Relaxed structures from a DFT study of a regular Ge-Ge bond near the interface of nitrided GeO2 on Ge(001)

They can include metastable forms and reference structures, such as a clean host or a free molecule. Learned potentials proposed many of the starting structures, and made any amorphous part.

A reaction's end (Ge125H6N8O57), relaxed in r2SCAN:
196
Lattice="11.3532 0 0 0 11.3532 0 0.4159 -0.037 28.0251" pbc="T T T"
O 5.551 0.028 0.198
O 5.174 5.82 0.281
O 0.193 6.173 0.37
Ge 6.93 6.181 0.43
Ge 1.192 0.911 0.877
Ge 4.563 10.023 0.885
Ge 9.844 3.825 0.968
Ge 4.271 4.469 1.02
Ge 10.632 10.604 0.977
Ge 7.427 1.653 1.195
Ge 1.514 7.121 1.175
H 8.634 2.766 1.55
Ge 6.014 8.345 1.971
Ge 0.243 2.737 2.243
Ge 8.643 5.687 2.156
Ge 5.721 2.936 2.334
Ge 0.159 8.748 2.318
Ge 2.965 11.286 2.268
Ge 8.781 0.014 2.383
Ge 2.905 5.709 2.541
Ge 4.484 7.226 3.649
Ge 10.052 7.179 3.589
Ge 7.229 9.853 3.572
Ge 4.343 1.424 3.681
Ge 7.233 4.336 3.708
Ge 10.122 1.483 3.798
Ge 1.499 4.198 3.774
Ge 1.615 9.972 3.828
Ge 5.841 11.338 5.019
Ge 8.649 2.905 5.133
Ge 0.075 5.705 5.07
Ge 5.821 5.764 5.108
Ge 8.636 8.534 5.085
Ge 0.172 0.048 5.189
Ge 2.957 2.818 5.163
Ge 3.042 8.523 5.154
Ge 7.237 1.415 6.483
Ge 4.407 4.288 6.503
Ge 1.571 7.08 6.496
Ge 7.241 7.141 6.547
Ge 10.085 9.939 6.521
Ge 4.442 9.97 6.533
Ge 1.561 1.44 6.62
Ge 10.049 4.318 6.555
Ge 8.665 0.021 7.929
Ge 5.822 2.846 7.899
Ge 2.982 5.679 7.945
Ge 0.162 8.511 7.914
Ge 3.007 0.002 7.961
Ge 0.126 2.888 7.975
Ge 8.649 5.73 7.959
Ge 5.83 8.55 7.973
Ge 4.414 1.435 9.342
Ge 7.223 4.285 9.321
Ge 10.062 1.449 9.39
Ge 1.569 4.275 9.386
Ge 4.395 7.111 9.386
Ge 10.093 7.129 9.353
Ge 1.592 9.907 9.354
Ge 7.266 9.967 9.368
Ge 0.166 11.328 10.744
Ge 5.832 0.032 10.755
Ge 2.995 2.825 10.768
Ge 8.618 2.913 10.771
Ge 5.83 5.672 10.779
Ge 11.506 5.721 10.766
Ge 2.987 8.52 10.838
Ge 8.682 8.54 10.771
Ge 1.601 1.362 12.167
Ge 7.174 1.504 12.17
Ge 4.414 4.229 12.188
Ge 10.05 4.353 12.176
Ge 1.541 7.087 12.247
Ge 7.269 7.111 12.181
Ge 10.113 9.925 12.195
Ge 4.47 9.958 12.211
Ge 8.651 0.084 13.45
Ge 11.456 2.817 13.431
Ge 2.99 5.608 13.58
Ge 5.883 8.508 13.624
Ge 3.07 0.005 13.651
Ge 5.755 2.832 13.714
Ge 8.678 5.788 13.688
Ge 11.468 8.486 13.701
Ge 10.033 1.476 14.874
Ge 1.508 4.12 14.875
Ge 7.342 10.043 14.922
Ge 7.27 4.27 15.006
Ge 4.412 7.046 14.963
Ge 1.647 9.909 15.01
Ge 4.375 1.388 15.262
Ge 9.986 7.22 15.298
Ge 11.562 0.111 16.16
Ge 0.334 5.72 16.261
Ge 8.72 2.897 16.351
Ge 5.958 5.806 16.377
Ge 2.77 8.147 16.369
Ge 2.52 2.571 16.522
Ge 9.063 9.286 16.505
Ge 5.974 11.29 16.517
O 1.653 6.819 16.624
O 7.039 7.18 16.795
N 1.218 1.351 17.202
H 9.659 3.741 17.201
N 10.466 10.329 17.191
O 4.982 10.2 17.521
Ge 7.24 1.617 17.781
O 11.523 4.788 17.793
N 2.949 3.632 18.032
O 5.382 5.281 17.977
O 5.706 2.493 18.087
O 3.263 8.186 18.064
N 8.095 9.385 18.11
Ge 7.321 7.769 18.437
Ge 4.691 3.804 18.62
Ge 1.569 0.654 18.839
Ge 4.598 9.023 18.763
Ge 11.114 9.64 18.79
O 1.399 10.255 18.791
Ge 1.533 4.463 18.868
O 11.239 7.904 18.911
O 8.456 6.639 19.09
O 3.229 0.964 19.267
N 8.215 1.127 19.31
O 5.812 7.879 19.282
Ge 8.432 10.624 19.476
O 1.882 5.99 19.634
O 8.634 3.953 19.744
O 0.454 0.945 20.147
O 10.034 10.201 20.067
O 0.874 3.619 20.243
Ge 0.498 6.897 20.214
O 4.139 9.717 20.288
O 4.796 3.811 20.373
Ge 8.863 5.575 20.392
Ge 3.923 0.038 20.588
Ge 8.474 2.427 20.627
O 7.169 10.163 20.573
O 5.41 0.897 20.849
O 10.517 5.931 20.849
Ge 11.631 2.315 21.2
Ge 5.399 2.55 21.439
O 1.198 7.846 21.493
O 9.927 2.345 21.632
O 7.766 5.732 21.745
O 7.122 2.711 21.764
O 2.885 0.121 21.975
Ge 7.253 9.957 22.299
O 8.216 8.49 22.393
O 1.237 2.272 22.68
O 4.224 2.574 22.768
H 5.872 9.936 22.901
Ge 2.803 1.537 23.003
Ge 7.607 6.976 22.965
O 8.285 11.225 22.98
Ge 1.599 7.394 23.125
O 1.684 5.619 23.313
O 5.922 7.236 23.321
O 3.184 8.027 23.552
O 11.628 8.184 23.97
O 8.678 6.56 24.251
H 8.282 3.791 24.38
Ge 4.545 7.265 24.378
O 2.951 0.842 24.593
O 4.206 5.579 24.712
Ge 8.572 11.263 24.708
Ge 2.53 5.088 24.785
O 9.426 1.379 25.122
O 9.377 9.754 25.143
O 2.589 3.402 25.239
Ge 11.066 9.265 25.211
O 0.441 10.868 25.235
N 8.228 3.966 25.382
O 6.92 11.228 25.391
Ge 2.027 -0.033 25.799
Ge 8.692 5.695 25.752
O 4.925 8.146 25.836
O 1.799 6.2 25.911
O 2.67 9.743 26.124
O 5.016 1.903 26.23
O 10.385 5.559 26.194
Ge 8.97 2.597 26.332
Ge 3.385 2.513 26.581
Ge 6.334 0.852 26.726
Ge 11.668 6.579 26.719
O 11.267 8.29 26.669
O 7.862 6.774 26.869
N 2.216 1.191 27.143
Ge 3.878 8.867 27.064
N 7.783 1.705 27.392
O 10.336 3.006 27.385
H 7.071 4.022 27.441
H 10.469 10.287 27.627
O 3.562 3.689 27.87
O 2.961 7.608 27.875
O 7.771 4.364 28.014

A reaction's end (Ge125H6N8O57), relaxed in r2SCAN:
196
Lattice="11.3532 0 0 0 11.3532 0 0.4159 -0.037 28.0251" pbc="T T T"
O 5.329 0.185 0.073
O 5.667 5.497 0.214
O 11.297 6.39 0.251
Ge 10.601 11.049 0.451
Ge 1.301 1.01 0.842
Ge 6.992 6.548 0.814
Ge 4.532 10.083 0.755
Ge 9.508 3.505 1.035
Ge 4.401 4.492 0.983
Ge 7.547 1.99 1.076
Ge 1.229 7.293 1.147
H 7.786 0.512 1.412
Ge 5.926 8.456 2.045
Ge 0.184 2.722 2.188
Ge 8.629 5.456 2.29
Ge 2.949 11.21 2.269
Ge 5.725 2.895 2.381
Ge 2.84 5.783 2.355
Ge 9.525 10.615 2.542
Ge 11.267 8.718 2.712
Ge 4.47 7.119 3.646
Ge 7.417 9.743 3.559
Ge 4.401 1.301 3.66
Ge 1.566 4.152 3.671
Ge 10.277 1.274 3.777
Ge 7.216 4.194 3.833
Ge 10.043 6.894 3.776
Ge 1.678 9.873 3.908
Ge 5.947 11.238 4.984
Ge 3.004 2.73 5.104
Ge 8.71 2.69 5.103
Ge 0.175 5.519 5.142
Ge 5.834 5.674 5.157
Ge 8.654 8.349 5.173
Ge 3.122 8.432 5.199
Ge 0.306 11.333 5.297
Ge 7.293 1.292 6.508
Ge 4.408 4.195 6.509
Ge 1.621 6.98 6.523
Ge 10.133 9.838 6.528
Ge 4.546 9.879 6.54
Ge 10.108 4.125 6.555
Ge 7.235 7.031 6.632
Ge 1.667 1.397 6.675
Ge 5.861 2.758 7.888
Ge 8.707 5.59 7.947
Ge 0.21 8.421 7.926
Ge 0.181 2.779 8.03
Ge 3.016 5.588 7.979
Ge 5.865 8.465 8.039
Ge 3.107 11.28 7.971
Ge 8.715 11.261 7.954
Ge 7.264 4.187 9.323
Ge 10.141 7.023 9.349
Ge 1.652 9.828 9.344
Ge 10.106 1.343 9.416
Ge 4.48 1.36 9.368
Ge 1.605 4.195 9.423
Ge 4.424 7.02 9.42
Ge 7.313 9.881 9.406
Ge 0.219 11.234 10.75
Ge 3.044 2.75 10.786
Ge 8.657 2.825 10.779
Ge 0.199 5.649 10.795
Ge 5.879 5.588 10.788
Ge 8.731 8.439 10.775
Ge 5.887 11.314 10.782
Ge 3.021 8.444 10.853
Ge 1.638 1.283 12.168
Ge 7.215 1.437 12.191
Ge 4.456 4.166 12.204
Ge 10.077 4.284 12.177
Ge 7.309 7.033 12.191
Ge 10.157 9.838 12.19
Ge 4.501 9.892 12.217
Ge 1.587 7.021 12.276
Ge 8.696 0.01 13.442
Ge 11.488 2.748 13.412
Ge 3.057 5.559 13.616
Ge 5.923 8.452 13.621
Ge 5.79 2.773 13.726
Ge 8.716 5.723 13.699
Ge 11.494 8.418 13.706
Ge 3.099 11.29 13.658
Ge 1.524 4.067 14.849
Ge 10.058 1.421 14.857
Ge 7.359 10.003 14.917
Ge 7.299 4.219 15.015
Ge 4.481 7.023 15.008
Ge 1.655 9.851 15.005
Ge 4.388 1.342 15.256
Ge 10 7.185 15.307
Ge 11.569 0.06 16.148
Ge 0.345 5.669 16.23
Ge 8.741 2.828 16.345
Ge 6.043 5.779 16.413
Ge 2.771 8.101 16.36
Ge 2.521 2.524 16.494
Ge 9.053 9.251 16.517
Ge 5.976 11.249 16.506
O 1.721 6.708 16.565
O 7.25 7.007 16.932
N 1.214 1.315 17.175
H 9.677 3.651 17.221
N 10.452 10.309 17.188
O 4.942 10.141 17.446
Ge 7.232 1.582 17.775
O 11.52 4.747 17.767
O 5.703 2.474 18.043
N 2.951 3.606 17.983
O 5.378 5.26 17.971
O 3.166 8.21 18.075
N 8.065 9.398 18.109
Ge 7.32 7.784 18.522
Ge 4.683 3.778 18.581
Ge 4.538 9.019 18.733
Ge 1.537 0.647 18.828
Ge 1.547 4.444 18.824
O 11.209 7.878 18.843
Ge 11.093 9.622 18.788
O 1.372 10.249 18.818
O 3.204 0.96 19.232
O 5.73 7.845 19.202
N 8.194 1.154 19.329
O 8.39 6.892 19.533
Ge 8.42 10.638 19.482
O 1.895 5.985 19.561
O 8.544 4.073 19.846
O 0.387 0.974 20.097
Ge 0.508 6.884 20.141
O 10.015 10.183 20.067
O 0.96 3.606 20.231
O 4.779 3.813 20.329
O 4.138 9.728 20.267
Ge 3.897 0.046 20.56
Ge 8.426 2.481 20.638
Ge 8.875 5.632 20.606
O 7.142 10.147 20.552
O 5.381 0.905 20.838
O 10.592 5.888 20.85
Ge 11.595 2.343 21.157
Ge 5.362 2.564 21.412
O 1.224 7.902 21.355
O 9.901 2.399 21.6
O 7.07 2.737 21.767
O 2.829 0.151 21.921
O 8.019 5.752 22.139
Ge 7.195 10.049 22.292
O 8.163 8.592 22.485
O 1.171 2.286 22.652
O 4.163 2.624 22.708
O 8.18 0.031 22.912
Ge 2.752 1.581 22.93
H 5.808 10.047 22.882
Ge 1.517 7.55 23.029
Ge 7.471 7.121 23.083
O 5.728 7.357 23.052
O 1.513 5.787 23.322
O 3.081 8.162 23.524
O 11.572 8.527 23.707
Ge 4.457 7.332 24.24
O 2.93 0.924 24.517
O 4.118 5.633 24.507
Ge 8.494 0.135 24.635
Ge 2.438 5.196 24.722
O 7.872 7.072 24.763
O 9.244 1.681 24.998
O 9.375 10.012 25.031
Ge 11.034 9.466 25.062
O 2.506 3.513 25.191
H 7.08 4.247 25.177
O 0.436 11.054 25.303
O 6.913 -0.005 25.423
N 8.064 4.316 25.409
O 10.372 5.882 25.619
Ge 2.08 0.084 25.775
O 4.82 8.042 25.807
O 4.97 2.007 25.948
Ge 8.63 5.955 25.853
O 1.816 6.238 25.975
O 2.736 9.85 25.982
Ge 8.755 2.868 26.244
O 11.273 8.403 26.429
H 10.527 0.708 26.502
Ge 3.418 2.655 26.475
Ge 11.588 6.679 26.558
Ge 6.245 1.038 26.671
Ge 3.813 8.896 26.984
N 2.322 1.306 27.109
N 7.494 2.145 27.328
O 10.026 3.585 27.257
O 10.071 0.686 27.359
O 8.388 6.777 27.391
O 3.728 3.808 27.753
H 11.342 9.684 27.824
O 2.752 7.871 27.942

A reaction's end (Ge125H6N8O57), relaxed in r2SCAN:
196
Lattice="11.3532 0 0 0 11.3532 0 0.4159 -0.037 28.0251" pbc="T T T"
O 5.483 0.159 0.194
O 5.678 5.475 0.208
O 0.147 6.27 0.205
Ge 6.99 6.545 0.787
Ge 4.55 10.097 0.767
Ge 1.213 0.947 0.897
Ge 4.486 4.424 1.024
Ge 10.66 10.611 0.985
Ge 9.483 3.705 1.111
Ge 1.521 7.105 1.051
Ge 7.741 1.95 1.171
Ge 5.922 8.481 2.043
Ge 0.153 2.791 2.172
Ge 8.81 0.105 2.334
Ge 0.169 8.702 2.275
Ge 2.971 11.271 2.268
Ge 5.83 2.852 2.359
Ge 8.589 5.579 2.369
Ge 2.96 5.693 2.407
Ge 10.078 7.135 3.598
Ge 7.329 9.898 3.555
Ge 4.393 1.375 3.665
Ge 1.541 4.187 3.675
Ge 4.455 7.189 3.654
Ge 10.159 1.487 3.809
Ge 1.611 9.931 3.804
Ge 7.174 4.275 3.86
Ge 0.136 5.675 5.041
Ge 5.871 11.299 5.021
Ge 2.976 2.796 5.105
Ge 8.681 8.515 5.074
Ge 0.195 0.03 5.181
Ge 8.676 2.865 5.186
Ge 5.79 5.755 5.167
Ge 3.046 8.517 5.155
Ge 7.258 1.372 6.505
Ge 4.379 4.26 6.517
Ge 10.098 4.303 6.549
Ge 1.59 7.05 6.497
Ge 7.261 7.141 6.547
Ge 4.467 9.944 6.536
Ge 10.103 9.928 6.523
Ge 1.594 1.424 6.596
Ge 5.828 2.821 7.893
Ge 8.681 5.715 7.945
Ge 0.18 8.488 7.907
Ge 8.68 11.34 7.948
Ge 3.031 -0.011 7.953
Ge 0.156 2.862 7.969
Ge 2.979 5.652 7.967
Ge 5.847 8.528 7.983
Ge 7.245 4.264 9.302
Ge 1.613 9.884 9.343
Ge 4.429 1.416 9.35
Ge 10.084 1.426 9.385
Ge 1.576 4.247 9.402
Ge 4.414 7.081 9.388
Ge 10.117 7.109 9.359
Ge 7.277 9.938 9.382
Ge 0.184 11.299 10.736
Ge 5.845 0.008 10.76
Ge 3.009 2.805 10.779
Ge 8.634 2.891 10.761
Ge 5.851 5.643 10.775
Ge 0.17 5.695 10.783
Ge 3.004 8.493 10.835
Ge 8.694 8.509 10.776
Ge 1.611 1.332 12.164
Ge 7.192 1.479 12.165
Ge 4.431 4.212 12.193
Ge 10.059 4.326 12.178
Ge 7.286 7.076 12.186
Ge 4.479 9.931 12.213
Ge 10.126 9.899 12.187
Ge 1.574 7.058 12.263
Ge 8.669 0.061 13.445
Ge 11.464 2.785 13.425
Ge 3.037 5.593 13.621
Ge 5.9 8.483 13.621
Ge 5.764 2.801 13.704
Ge 8.689 5.753 13.696
Ge 11.47 8.452 13.689
Ge 3.073 11.327 13.65
Ge 10.042 1.451 14.878
Ge 1.518 4.083 14.865
Ge 7.356 10.02 14.913
Ge 7.277 4.228 15.001
Ge 4.472 7.043 15.022
Ge 1.634 9.877 14.991
Ge 4.38 1.365 15.249
Ge 9.995 7.191 15.302
Ge 11.556 0.072 16.163
Ge 0.336 5.671 16.257
Ge 2.745 8.124 16.348
Ge 8.718 2.858 16.361
Ge 6.032 5.769 16.42
Ge 2.517 2.533 16.514
Ge 9.053 9.245 16.51
Ge 5.973 11.266 16.494
O 1.692 6.739 16.577
O 7.282 6.953 16.94
N 1.216 1.313 17.197
H 9.643 3.705 17.225
N 10.448 10.304 17.198
O 4.929 10.192 17.463
Ge 7.229 1.576 17.789
O 11.529 4.744 17.799
N 2.954 3.608 18.007
O 5.4 5.221 17.982
O 5.68 2.425 18.085
O 3.135 8.255 18.06
N 8.07 9.361 18.104
Ge 7.314 7.755 18.519
Ge 4.687 3.755 18.608
Ge 4.527 9.03 18.712
Ge 11.081 9.614 18.802
O 1.357 10.248 18.846
Ge 1.523 0.646 18.855
Ge 1.555 4.443 18.863
O 11.195 7.871 18.88
O 5.696 7.819 19.13
O 3.178 0.965 19.305
N 8.173 1.108 19.346
Ge 8.399 10.595 19.486
O 1.891 5.991 19.595
O 8.321 6.867 19.6
O 8.518 4.011 19.816
O 0.362 0.971 20.116
O 9.998 10.167 20.08
Ge 0.487 6.866 20.173
O 1.029 3.576 20.283
O 4.131 9.702 20.265
O 4.796 3.785 20.358
O 7.118 10.035 20.522
Ge 3.889 0.012 20.595
Ge 8.428 2.437 20.647
Ge 8.861 5.562 20.588
O 10.581 5.806 20.8
O 5.38 0.861 20.87
Ge 11.61 2.329 21.193
Ge 5.369 2.524 21.436
O 1.131 7.854 21.447
O 9.908 2.412 21.614
O 7.081 2.689 21.791
O 2.855 0.081 21.99
O 8.062 5.609 22.157
Ge 7.14 9.875 22.257
O 8.151 8.452 22.484
O 1.181 2.217 22.698
O 4.167 2.585 22.735
H 5.742 9.854 22.82
O 8.103 11.204 22.897
Ge 2.773 1.524 22.976
O 5.741 7.203 23.003
Ge 7.482 6.973 23.095
Ge 1.517 7.464 23.098
O 1.565 5.687 23.334
O 3.111 8.078 23.493
O 11.61 8.433 23.865
Ge 4.495 7.267 24.217
H 7.921 4.034 24.434
Ge 8.411 0.006 24.61
O 2.989 0.916 24.592
O 4.159 5.584 24.584
O 9.054 1.599 24.819
Ge 2.477 5.167 24.78
O 7.867 6.864 24.766
O 9.394 9.971 25.116
Ge 11.058 9.438 25.17
O 0.482 11.043 25.294
O 2.492 3.505 25.359
N 8.201 4.141 25.402
O 6.855 11.224 25.46
O 10.445 5.984 25.58
O 4.938 8.121 25.687
Ge 2.134 0.016 25.82
Ge 8.708 5.801 25.874
O 1.859 6.381 25.875
H 11.018 1.071 25.97
O 2.693 9.754 26.07
O 5.065 1.985 26.164
Ge 8.976 2.738 26.244
O 10.806 1.795 26.608
H 11.568 2.391 26.632
Ge 3.465 2.596 26.59
Ge 11.645 6.73 26.569
O 11.35 8.47 26.607
Ge 6.386 0.967 26.758
Ge 3.944 8.861 26.944
N 2.301 1.247 27.163
N 7.858 1.819 27.37
O 9.809 3.948 27.374
O 8.413 6.683 27.369
H 10.477 10.314 27.642
O 3.7 3.749 27.884
O 3.151 7.624 27.912

A reaction's end (Ge125H6N8O57), relaxed in r2SCAN:
196
Lattice="11.3532 0 0 0 11.3532 0 0.4159 -0.037 28.0251" pbc="T T T"
O 5.524 0.176 0.191
O 5.665 5.466 0.211
O 0.125 6.203 0.247
Ge 4.529 10.138 0.748
Ge 1.177 0.958 0.827
Ge 6.961 6.574 0.753
Ge 10.645 10.604 0.944
Ge 4.458 4.419 0.999
Ge 9.791 4.139 1.09
Ge 1.495 7.096 1.08
Ge 7.508 1.718 1.169
H 8.675 2.841 1.529
Ge 5.887 8.502 2.019
Ge 0.208 2.808 2.152
Ge 2.932 11.303 2.244
Ge 0.146 8.712 2.273
Ge 8.822 0.054 2.353
Ge 5.764 2.865 2.387
Ge 2.959 5.694 2.408
Ge 8.537 5.705 2.432
Ge 4.449 7.2 3.646
Ge 7.301 9.884 3.568
Ge 4.344 1.375 3.687
Ge 1.548 4.203 3.697
Ge 10.066 7.197 3.654
Ge 10.141 1.526 3.768
Ge 7.172 4.27 3.847
Ge 1.604 9.944 3.788
Ge 5.849 11.306 5.023
Ge 2.96 2.806 5.138
Ge 0.124 5.689 5.051
Ge 3.032 8.525 5.148
Ge 8.658 8.548 5.12
Ge 0.182 0.055 5.15
Ge 8.668 2.873 5.183
Ge 5.782 5.76 5.155
Ge 7.245 1.379 6.502
Ge 4.376 4.274 6.525
Ge 1.583 7.063 6.501
Ge 4.451 9.945 6.537
Ge 10.097 9.968 6.529
Ge 1.569 1.427 6.603
Ge 10.087 4.309 6.553
Ge 7.245 7.139 6.557
Ge 5.821 2.829 7.897
Ge 0.169 8.506 7.905
Ge 3.015 -0.009 7.954
Ge 8.669 0.006 7.959
Ge 0.14 2.867 7.978
Ge 2.971 5.664 7.972
Ge 8.67 5.717 7.952
Ge 5.83 8.53 7.989
Ge 4.418 1.42 9.348
Ge 7.236 4.267 9.312
Ge 1.603 9.889 9.35
Ge 10.07 1.437 9.401
Ge 1.567 4.252 9.404
Ge 4.402 7.087 9.4
Ge 10.108 7.117 9.357
Ge 7.268 9.941 9.383
Ge 0.173 11.303 10.742
Ge 5.834 0.01 10.761
Ge 3 2.807 10.781
Ge 8.622 2.897 10.777
Ge 5.841 5.645 10.782
Ge 0.16 5.702 10.783
Ge 2.992 8.497 10.844
Ge 8.684 8.511 10.779
Ge 1.604 1.333 12.167
Ge 7.18 1.478 12.172
Ge 4.423 4.211 12.2
Ge 10.051 4.332 12.185
Ge 7.278 7.076 12.192
Ge 4.472 9.933 12.217
Ge 10.119 9.898 12.191
Ge 1.563 7.059 12.269
Ge 8.661 0.058 13.449
Ge 11.457 2.786 13.428
Ge 3.026 5.592 13.623
Ge 5.893 8.484 13.626
Ge 5.754 2.798 13.714
Ge 8.679 5.751 13.705
Ge 11.46 8.451 13.697
Ge 3.066 11.328 13.654
Ge 10.036 1.446 14.88
Ge 1.511 4.082 14.869
Ge 7.35 10.018 14.919
Ge 7.271 4.22 15.013
Ge 4.464 7.039 15.021
Ge 1.63 9.875 14.997
Ge 4.37 1.36 15.259
Ge 9.982 7.191 15.309
Ge 11.549 0.067 16.167
Ge 0.326 5.671 16.259
Ge 8.711 2.842 16.37
Ge 6.022 5.764 16.423
Ge 2.745 8.122 16.353
Ge 2.509 2.53 16.519
Ge 9.043 9.243 16.522
Ge 5.962 11.254 16.501
O 1.681 6.744 16.563
O 7.261 6.962 16.933
N 1.206 1.312 17.198
H 9.641 3.69 17.229
N 10.446 10.293 17.199
O 4.93 10.146 17.443
Ge 7.223 1.555 17.799
O 11.525 4.743 17.796
N 2.949 3.604 18.009
O 5.387 5.22 17.985
O 5.681 2.429 18.06
O 3.138 8.226 18.065
N 8.066 9.351 18.117
Ge 7.312 7.74 18.525
Ge 4.685 3.747 18.611
Ge 4.528 9.007 18.718
Ge 11.087 9.605 18.804
O 1.363 10.238 18.824
Ge 1.53 0.636 18.851
Ge 1.548 4.439 18.865
O 11.204 7.862 18.894
O 5.699 7.803 19.148
O 3.193 0.942 19.273
N 8.162 1.081 19.355
Ge 8.4 10.572 19.511
O 1.886 5.981 19.606
O 8.338 6.829 19.565
O 8.53 3.982 19.803
O 0.378 0.948 20.121
O 10.01 10.159 20.083
Ge 0.484 6.857 20.194
O 1.006 3.559 20.265
O 4.134 9.693 20.262
O 4.806 3.767 20.358
Ge 3.895 0.005 20.583
Ge 8.431 2.416 20.648
Ge 8.86 5.536 20.581
O 7.154 9.983 20.57
O 5.389 0.85 20.849
O 10.577 5.795 20.809
Ge 11.609 2.311 21.194
Ge 5.377 2.505 21.439
O 1.133 7.836 21.473
O 9.908 2.382 21.613
O 7.088 2.663 21.795
O 2.844 0.086 21.96
O 8.039 5.552 22.131
Ge 7.197 9.8 22.308
O 8.188 8.364 22.536
O 1.188 2.224 22.688
O 4.176 2.561 22.734
H 5.794 9.806 22.86
O 8.173 11.119 22.94
Ge 2.769 1.516 22.971
O 5.763 7.185 23.034
Ge 7.498 6.886 23.138
Ge 1.534 7.443 23.121
O 1.573 5.67 23.369
O 3.132 8.049 23.509
O 11.635 8.381 23.922
Ge 4.514 7.239 24.241
H 8.162 3.868 24.417
O 2.97 0.865 24.567
O 4.177 5.558 24.601
Ge 8.476 11.273 24.657
Ge 2.498 5.128 24.792
O 7.847 6.671 24.797
O 9.165 1.466 24.901
Ge 11.071 9.382 25.228
O 9.384 9.832 25.172
O 2.546 3.449 25.297
O 0.443 10.999 25.349
N 8.36 3.989 25.402
O 6.885 11.189 25.472
O 10.46 5.969 25.598
O 4.933 8.082 25.73
Ge 2.097 -0.008 25.799
Ge 8.744 5.661 25.94
O 1.895 6.286 25.957
O 2.692 9.73 26.026
O 5.057 1.956 26.115
H 10.945 1.259 26.31
Ge 9.15 2.636 26.334
Ge 3.459 2.559 26.56
Ge 11.667 6.676 26.589
Ge 6.394 0.98 26.709
O 11.414 8.419 26.668
O 10.728 1.982 26.919
Ge 3.92 8.867 26.939
N 2.371 1.174 27.16
O 8.373 6.699 27.343
N 7.817 1.861 27.393
O 9.577 4.158 27.509
H 10.403 10.295 27.631
O 3.697 3.713 27.863
O 3.115 7.674 27.963
